Relaxed structures from a DFT study of the step SiHCl3(g) → SiHCl2* + Cl* (at two bonded surface atoms (bare Si and bare Si)) on otherwise H-covered Si(110)

They can include metastable forms, forms that only their symmetry keeps from distorting, and reference structures, such as a clean host or a free molecule. Many lattices were held, and may come from another functional. Learned potentials proposed many of the starting structures, and made any amorphous part.

A slab (3 Cl, 23 H and 61 Si atoms), relaxed in r2SCAN+rVV10 with the first 24 atoms held:
87
Lattice="11.5311 0 0 0 10.8716 0 0 0 22" pbc="T T F"
H 0 0.499 4.75
H 3.844 0.499 4.75
H 7.687 0.499 4.75
H 1.922 3.578 4.75
H 5.766 3.578 4.75
H 9.609 3.578 4.75
H 0 5.934 4.75
H 3.844 5.934 4.75
H 7.687 5.934 4.75
H 1.922 9.014 4.75
H 5.766 9.014 4.75
H 9.609 9.014 4.75
Si 0 1.359 5.967
Si 3.844 1.359 5.967
Si 7.687 1.359 5.967
Si 1.922 2.718 5.967
Si 5.766 2.718 5.967
Si 9.609 2.718 5.967
Si 0 6.795 5.967
Si 3.844 6.795 5.967
Si 7.687 6.795 5.967
Si 1.922 8.154 5.967
Si 5.766 8.154 5.967
Si 9.609 8.154 5.967
Si 7.683 -0.001 7.879
Si 1.924 4.08 7.875
Si 5.764 4.076 7.888
Si 9.608 4.078 7.876
Si 0 5.435 7.877
Si 3.845 5.436 7.879
Si 7.685 5.434 7.876
Si 1.924 9.512 7.88
Si 5.765 9.51 7.883
Si 9.607 9.516 7.876
Si 0.002 10.867 7.874
Si 3.846 10.87 7.879
Si 0.003 1.36 9.785
Si 3.848 1.357 9.798
Si 7.681 1.355 9.799
Si 1.926 2.715 9.786
Si 5.764 2.721 9.818
Si 9.607 2.706 9.783
Si 3.845 6.797 9.796
Si 7.685 6.796 9.789
Si 11.529 6.799 9.791
Si 1.923 8.155 9.801
Si 5.765 8.158 9.81
Si 9.606 8.156 9.791
Si 0.001 0.006 11.701
Si 7.683 0.002 11.723
Si 1.92 4.08 11.694
Si 5.764 4.094 11.743
Si 9.611 4.056 11.698
Si 3.837 5.446 11.719
Si 7.703 5.427 11.698
Si 11.522 5.425 11.696
Si 1.916 9.515 11.723
Si 5.77 9.499 11.75
Si 9.612 9.525 11.702
Si 3.846 10.866 11.72
Si 3.831 1.406 13.602
Si 7.687 1.365 13.639
Si 11.526 1.358 13.614
Si 1.894 2.728 13.61
Si 9.612 2.708 13.62
Si 3.824 6.811 13.631
Si 7.732 6.793 13.596
Si 11.525 6.784 13.602
Si 1.897 8.139 13.624
Si 9.628 8.155 13.6
Si 5.769 2.727 13.672
Si 5.787 8.101 13.655
H 0.007 0.487 14.827
H 7.684 0.484 14.842
H 1.872 3.615 14.808
H 9.643 3.605 14.811
H 3.756 5.914 14.824
H 7.832 5.91 14.796
H 11.511 5.92 14.821
H 9.624 9.013 14.823
H 5.844 8.946 14.88
H 1.836 8.98 14.852
Cl 3.841 0.197 15.301
H 5.889 5.305 15.74
Si 5.765 3.837 15.769
Cl 4.054 3.447 16.833
Cl 7.354 3.136 16.869

A slab (3 Cl, 23 H and 61 Si atoms), relaxed in rev-vdW-DF2 with the first 24 atoms held:
87
Lattice="11.5311 0 0 0 10.8716 0 0 0 22" pbc="T T F"
H 0 0.499 4.75
H 3.844 0.499 4.75
H 7.687 0.499 4.75
H 1.922 3.578 4.75
H 5.766 3.578 4.75
H 9.609 3.578 4.75
H 0 5.934 4.75
H 3.844 5.934 4.75
H 7.687 5.934 4.75
H 1.922 9.014 4.75
H 5.766 9.014 4.75
H 9.609 9.014 4.75
Si 0 1.359 5.967
Si 3.844 1.359 5.967
Si 7.687 1.359 5.967
Si 1.922 2.718 5.967
Si 5.766 2.718 5.967
Si 9.609 2.718 5.967
Si 0 6.795 5.967
Si 3.844 6.795 5.967
Si 7.687 6.795 5.967
Si 1.922 8.154 5.967
Si 5.766 8.154 5.967
Si 9.609 8.154 5.967
Si 3.847 0.001 7.892
Si 7.682 0.003 7.892
Si 1.925 4.077 7.888
Si 5.764 4.072 7.901
Si 9.608 4.075 7.889
Si 0 5.438 7.89
Si 3.846 5.44 7.892
Si 7.685 5.437 7.888
Si 1.924 9.509 7.893
Si 5.765 9.507 7.897
Si 9.607 9.513 7.889
Si 0.002 10.87 7.888
Si 0.004 1.359 9.809
Si 3.848 1.354 9.825
Si 7.68 1.353 9.824
Si 1.926 2.717 9.811
Si 5.765 2.725 9.845
Si 9.607 2.708 9.808
Si 3.846 6.795 9.822
Si 7.685 6.794 9.813
Si 11.529 6.797 9.815
Si 1.923 8.158 9.826
Si 5.765 8.161 9.836
Si 9.607 8.158 9.816
Si 0.002 0.011 11.738
Si 1.92 4.077 11.732
Si 9.611 4.052 11.735
Si 7.705 5.432 11.734
Si 11.521 5.429 11.732
Si 9.613 9.523 11.738
Si 7.683 0.007 11.76
Si 5.765 4.094 11.781
Si 3.837 5.451 11.758
Si 1.915 9.511 11.761
Si 5.771 9.495 11.789
Si 3.846 10.867 11.759
Si 7.735 6.792 13.647
Si 3.829 1.409 13.652
Si 7.687 1.36 13.695
Si 11.524 1.354 13.67
Si 1.889 2.736 13.667
Si 5.77 2.733 13.726
Si 9.61 2.713 13.675
Si 3.826 6.809 13.686
Si 11.525 6.779 13.657
Si 1.897 8.144 13.68
Si 5.79 8.107 13.71
Si 9.631 8.163 13.654
H 7.839 5.891 14.848
H 0.004 0.463 14.885
H 7.683 0.457 14.899
H 1.868 3.642 14.865
H 9.641 3.629 14.869
H 3.759 5.893 14.88
H 11.509 5.894 14.877
H 1.834 9.004 14.909
H 5.849 8.97 14.937
H 9.626 9.04 14.88
Cl 3.846 0.184 15.363
Si 5.765 3.844 15.836
H 5.915 5.322 15.831
Cl 7.353 3.095 16.942
Cl 4.032 3.466 16.902

A slab (3 Cl, 23 H and 61 Si atoms), relaxed in PBEsol with the first 24 atoms held:
87
Lattice="11.5311 0 0 0 10.8716 0 0 0 22" pbc="T T F"
H 0 0.499 4.75
H 3.844 0.499 4.75
H 7.687 0.499 4.75
H 1.922 3.578 4.75
H 5.766 3.578 4.75
H 9.609 3.578 4.75
H 0 5.934 4.75
H 3.844 5.934 4.75
H 7.687 5.934 4.75
H 1.922 9.014 4.75
H 5.766 9.014 4.75
H 9.609 9.014 4.75
Si 0 1.359 5.967
Si 3.844 1.359 5.967
Si 7.687 1.359 5.967
Si 1.922 2.718 5.967
Si 5.766 2.718 5.967
Si 9.609 2.718 5.967
Si 0 6.795 5.967
Si 3.844 6.795 5.967
Si 7.687 6.795 5.967
Si 1.922 8.154 5.967
Si 5.766 8.154 5.967
Si 9.609 8.154 5.967
Si 7.683 -0.001 7.879
Si 1.924 4.079 7.875
Si 5.765 4.074 7.888
Si 9.608 4.078 7.877
Si 0 5.435 7.878
Si 3.846 5.436 7.879
Si 7.685 5.434 7.876
Si 1.924 9.511 7.881
Si 5.765 9.51 7.883
Si 9.607 9.515 7.877
Si 0.002 10.867 7.875
Si 3.846 10.87 7.878
Si 0.003 1.359 9.785
Si 3.848 1.356 9.798
Si 7.681 1.355 9.799
Si 1.926 2.714 9.787
Si 5.765 2.72 9.818
Si 9.607 2.706 9.784
Si 3.845 6.796 9.796
Si 7.684 6.796 9.789
Si 11.529 6.798 9.792
Si 1.923 8.154 9.801
Si 5.764 8.158 9.809
Si 9.606 8.155 9.792
Si 0.002 0.005 11.702
Si 7.682 0.003 11.724
Si 1.921 4.078 11.696
Si 5.763 4.092 11.742
Si 9.611 4.057 11.699
Si 3.837 5.445 11.719
Si 7.702 5.428 11.699
Si 11.523 5.426 11.698
Si 1.917 9.513 11.724
Si 5.77 9.498 11.748
Si 9.611 9.523 11.704
Si 3.846 10.864 11.719
Si 3.83 1.402 13.604
Si 7.688 1.366 13.64
Si 11.525 1.359 13.616
Si 1.895 2.727 13.614
Si 9.611 2.71 13.621
Si 3.828 6.807 13.631
Si 7.728 6.793 13.598
Si 11.527 6.785 13.606
Si 1.902 8.138 13.627
Si 9.627 8.154 13.603
Si 5.769 2.724 13.669
Si 5.785 8.105 13.652
H 0.004 0.479 14.839
H 1.883 3.619 14.826
H 9.636 3.611 14.827
H 3.774 5.899 14.836
H 7.816 5.901 14.811
H 11.511 5.91 14.833
H 9.623 9.021 14.836
H 7.686 0.478 14.856
H 1.852 8.995 14.862
H 5.83 8.966 14.884
Cl 3.839 0.182 15.301
H 5.899 5.332 15.725
Si 5.766 3.847 15.76
Cl 4.05 3.462 16.828
Cl 7.357 3.14 16.865
